Relaxed structures: Fd-3m ZnAl2O4(111) on Cmcm Ta3N5(110)

2 cells of ZnAl2O4(111) on 1 of Ta3N5(110), with [1-10] along [1-10]; the film is strained by +4.0% and −4.0% in the plane and +0.1% along its normal. The learned potential PET-MAD placed the film on the substrate, for up to three pairs of terminations. DFT then relaxed up to 6 Å on each side of the interface, with the rest of the substrate held and the rest of the film rigid, and the same atoms of each slab alone.

The interface (32 Al, 70 N, 64 O, 42 Ta and 16 Zn atoms), relaxed in r2SCAN+rVV10:
224
Lattice="5.4743 0 0 0 10.272 0 0 0 57.6" pbc="T T F"
N 0.017 5.902 7.22
N 0.022 9.509 7.222
N 0.725 2.568 7.523
Ta 0.86 7.705 7.756
Ta 1.366 0.642 7.941
Ta 1.364 4.5 7.94
N 2.422 6.398 8.063
N 2.427 9.009 8.058
N 3.302 1.212 8.423
N 3.303 3.927 8.418
Ta 4.069 5.758 8.699
Ta 4.071 9.65 8.7
Ta 4.644 2.568 8.975
N 5.16 7.705 9.247
N 0.367 0.751 9.509
N 0.366 4.384 9.508
N 3.914 5.898 10.814
N 3.913 9.512 10.813
N 4.569 2.568 11.069
Ta 4.955 7.702 11.273
Ta 0.092 0.607 11.501
Ta 0.092 4.526 11.501
N 0.919 6.36 11.854
N 0.922 9.046 11.854
N 1.83 1.224 12.121
N 1.83 3.912 12.121
Ta 2.659 5.753 12.435
Ta 2.659 9.655 12.435
Ta 3.265 2.568 12.664
N 3.649 7.704 12.809
N 4.333 0.757 13.068
N 4.333 4.379 13.068
N 2.53 5.893 14.457
N 2.53 9.515 14.457
N 3.214 2.568 14.716
Ta 3.597 7.704 14.861
Ta 4.203 0.617 15.09
Ta 4.203 4.519 15.09
N 5.033 6.36 15.404
N 5.033 9.048 15.404
N 0.459 1.224 15.745
N 0.459 3.912 15.745
Ta 1.289 5.753 16.058
Ta 1.289 9.655 16.058
Ta 1.895 2.568 16.288
N 2.278 7.704 16.433
N 2.962 0.757 16.691
N 2.962 4.379 16.691
N 1.159 5.893 18.08
N 1.159 9.515 18.08
N 1.843 2.568 18.339
Ta 2.226 7.704 18.484
Ta 2.832 0.617 18.713
Ta 2.832 4.519 18.713
N 3.662 6.36 19.027
N 3.662 9.048 19.027
N 4.563 1.224 19.368
N 4.563 3.912 19.368
Ta 5.392 5.753 19.682
Ta 5.392 9.655 19.682
Ta 0.524 2.568 19.911
N 0.907 7.704 20.056
N 1.591 0.757 20.315
N 1.591 4.379 20.315
N 5.263 5.893 21.704
N 5.263 9.515 21.704
N 0.472 2.568 21.962
Ta 0.856 7.704 22.107
Ta 1.462 0.617 22.337
Ta 1.462 4.519 22.337
N 2.291 6.36 22.651
N 2.291 9.048 22.651
N 3.192 1.224 22.991
N 3.192 3.912 22.991
Ta 4.021 5.753 23.305
Ta 4.021 9.655 23.305
Ta 4.627 2.568 23.534
N 5.011 7.704 23.679
N 0.221 0.757 23.938
N 0.221 4.379 23.938
N 3.892 5.893 25.327
N 3.892 9.515 25.327
N 4.576 2.568 25.586
Ta 4.959 7.704 25.731
Ta 0.091 0.617 25.96
Ta 0.091 4.519 25.96
N 0.925 6.359 26.213
N 0.925 9.041 26.269
N 1.822 1.213 26.618
N 1.813 3.909 26.609
Ta 2.65 5.729 26.862
Ta 2.653 9.658 26.934
Ta 3.267 2.578 27.163
N 3.654 7.741 27.357
N 4.302 4.415 27.544
N 4.338 0.688 27.58
N 2.385 5.905 28.848
N 2.411 9.601 29.014
N 3.31 2.549 29.137
Ta 3.529 7.672 29.408
Ta 4.093 0.743 29.585
Ta 4.072 4.447 29.625
N 4.913 6.361 29.83
N 0.339 1.225 30.412
Ta 1.298 5.733 30.373
N 0.225 3.917 30.472
N 4.744 9.069 30.48
Ta 1.444 9.871 30.676
N 2.006 7.644 30.867
N 2.69 4.363 31.024
N 2.788 0.96 31.17
Ta 1.581 2.752 31.398
Al 4.322 8.682 32.236
Zn 4.214 1.646 32.515
Zn 1.626 6.965 32.769
O 0.351 2.599 32.977
O 2.765 2.746 33.202
O 1.515 0.018 33.329
O 1.472 5.167 33.274
O 0.067 7.926 33.307
O 4.303 10.153 33.288
O 4.259 5.351 33.391
O 3.088 7.98 33.355
Al 2.886 4.442 34.194
Al 1.525 1.825 34.298
Al 0.138 4.547 34.309
Al 4.273 6.946 34.4
Al 0.192 9.561 34.419
Al 2.9 9.575 34.41
O 1.468 3.525 35.198
O 0.284 0.929 35.408
O 2.768 0.922 35.414
O 4.242 3.813 35.411
O 4.293 8.699 35.359
O 0.031 6.061 35.493
O 3.001 6.058 35.458
O 1.545 8.963 35.534
Zn 4.262 1.986 36.088
Zn 1.534 7.091 36.125
Al 1.519 0.227 36.695
Al 4.233 5.335 36.673
Zn 1.508 3.609 37.183
Zn 4.251 8.722 37.291
O 1.5 1.74 37.881
O 0.018 4.636 37.916
O 3 4.65 37.911
O 4.237 6.876 37.881
O 0.262 9.786 37.911
O 2.755 9.772 37.916
O 4.239 1.997 38.039
O 1.502 7.133 38.039
Al 0.136 1.109 39.002
Al 2.874 1.111 39.004
Al 4.243 3.679 39.003
Al 0.136 6.247 39.004
Al 2.874 6.245 39.002
Al 1.506 8.815 39.003
O 1.508 0.225 39.966
O 4.245 5.361 39.966
O 4.247 0.48 40.125
O 0.01 2.707 40.092
O 2.993 2.721 40.089
O 1.51 5.617 40.125
O 2.748 7.843 40.092
O 0.256 7.857 40.089
Zn 1.5 3.748 40.753
Zn 4.238 8.884 40.753
Al 4.244 1.966 41.332
Al 1.506 7.102 41.332
Zn 1.51 0.184 41.91
Zn 4.247 5.32 41.91
O 4.237 3.452 42.539
O 1.5 8.588 42.539
O 0.018 1.212 42.574
O 3 1.226 42.57
O 2.755 6.348 42.574
O 0.262 6.362 42.57
O 1.502 3.709 42.698
O 4.239 8.845 42.698
Al 4.243 0.255 43.661
Al 0.136 2.823 43.662
Al 2.874 2.821 43.661
Al 1.506 5.391 43.661
Al 0.136 7.957 43.661
Al 2.874 7.959 43.662
O 4.245 1.937 44.625
O 1.508 7.073 44.625
O 0.256 4.433 44.748
O 2.993 9.569 44.748
O 1.51 2.192 44.783
O 2.748 4.419 44.751
O 4.247 7.329 44.783
O 0.01 9.555 44.751
Zn 1.499 0.346 45.449
Zn 4.236 5.449 45.483
Al 1.501 3.75 46.023
Al 4.238 8.829 45.974
Zn 4.236 2.019 46.536
Zn 1.499 7.068 46.594
O 4.238 0.155 47.159
O 0.251 2.982 47.205
O 2.752 2.986 47.209
O 1.499 5.24 47.181
O 0.031 8.193 47.206
O 2.969 8.193 47.202
O 4.238 5.558 47.381
O 1.5 0.385 47.461
Al 1.499 2.233 48.304
Al 0.079 9.726 48.265
Al 2.92 9.726 48.263
Al 4.237 7.231 48.432
Al 0.14 4.765 48.473
Al 2.859 4.761 48.47
O 1.498 3.786 49.273
O 0.05 6.371 49.341
O 2.948 6.369 49.335
O 4.236 8.972 49.257
O 4.237 4.08 49.418
O 0.217 1.18 49.528
O 2.783 1.178 49.526
O 1.5 9.19 49.565
Zn 4.235 2.348 49.727
Zn 1.501 7.301 49.845
Al 1.5 0.436 50.391

The strained slab of Fd-3m ZnAl2O4(111) alone (32 Al, 64 O and 16 Zn atoms), relaxed in r2SCAN+rVV10:
112
Lattice="5.4743 0 0 0 10.272 0 0 0 32" pbc="T T F"
Al 4.255 8.665 7.035
Zn 4.255 1.821 7.466
Zn 1.518 6.705 7.59
O 0.086 7.892 7.746
O 2.948 7.892 7.744
O 4.255 10.196 7.764
O 1.517 4.986 7.91
O 0.231 2.715 7.996
O 2.804 2.715 7.998
O 4.255 5.295 8.04
O 1.518 0.117 8.068
Al 1.517 1.867 8.919
Al 0.143 4.325 8.874
Al 2.892 4.326 8.874
Al 4.255 6.831 9.03
Al 0.208 9.654 9.087
Al 2.827 9.654 9.088
O 4.255 8.688 9.825
O 1.517 3.524 9.961
O 0.251 0.898 10.13
O 2.783 0.897 10.133
O 4.254 3.848 10.14
O 0.033 6.092 10.112
O 3 6.092 10.108
O 1.517 8.928 10.163
Zn 4.255 2.023 10.765
Zn 1.518 7.058 10.808
Al 4.254 5.328 11.323
Al 1.517 0.255 11.378
Zn 1.518 3.622 11.875
Zn 4.256 8.727 11.905
O 1.507 1.748 12.55
O 4.244 6.885 12.55
O 0.025 4.644 12.585
O 3.007 4.658 12.58
O 0.27 9.794 12.58
O 2.763 9.78 12.585
O 4.246 2.005 12.708
O 1.509 7.141 12.708
Al 0.143 1.118 13.671
Al 2.881 1.119 13.672
Al 4.25 3.687 13.672
Al 0.143 6.255 13.672
Al 2.881 6.254 13.671
Al 1.513 8.823 13.672
O 1.515 0.233 14.635
O 4.252 5.369 14.635
O 4.255 0.489 14.793
O 0.017 2.715 14.761
O 3 2.729 14.758
O 1.517 5.625 14.793
O 0.263 7.865 14.758
O 2.755 7.852 14.761
Zn 1.508 3.756 15.422
Zn 4.245 8.893 15.422
Al 4.251 1.975 16
Al 1.514 7.111 16
Zn 1.517 0.193 16.579
Zn 4.254 5.329 16.579
O 0.025 1.22 17.243
O 3.007 1.234 17.239
O 4.244 3.461 17.208
O 0.27 6.37 17.239
O 2.763 6.356 17.243
O 1.507 8.597 17.208
O 1.509 3.717 17.367
O 4.246 8.853 17.367
Al 4.25 0.263 18.33
Al 0.143 2.831 18.331
Al 2.881 2.83 18.329
Al 1.513 5.399 18.33
Al 0.143 7.966 18.329
Al 2.881 7.967 18.331
O 4.252 1.945 19.294
O 1.515 7.081 19.294
O 0.263 4.441 19.416
O 2.755 4.427 19.419
O 0.017 9.563 19.419
O 3 9.578 19.416
O 1.517 2.201 19.452
O 4.255 7.337 19.452
Zn 1.506 0.354 20.118
Zn 4.243 5.458 20.151
Al 4.245 8.838 20.642
Al 1.508 3.759 20.692
Zn 4.243 2.027 21.205
Zn 1.506 7.077 21.262
O 4.245 0.164 21.828
O 1.506 5.249 21.85
O 0.258 2.99 21.873
O 2.759 2.994 21.877
O 0.038 8.201 21.875
O 2.976 8.202 21.871
O 4.245 5.566 22.05
O 1.507 0.393 22.13
Al 0.086 9.734 22.934
Al 2.927 9.734 22.932
Al 1.506 2.241 22.973
Al 0.147 4.773 23.142
Al 2.867 4.769 23.139
Al 4.244 7.239 23.101
O 1.505 3.794 23.942
O 4.243 8.98 23.926
O 0.057 6.379 24.009
O 2.955 6.377 24.003
O 4.244 4.088 24.087
O 0.224 1.188 24.197
O 2.79 1.187 24.195
O 1.507 9.199 24.234
Zn 4.242 2.357 24.396
Zn 1.508 7.309 24.513
Al 1.508 0.445 25.059
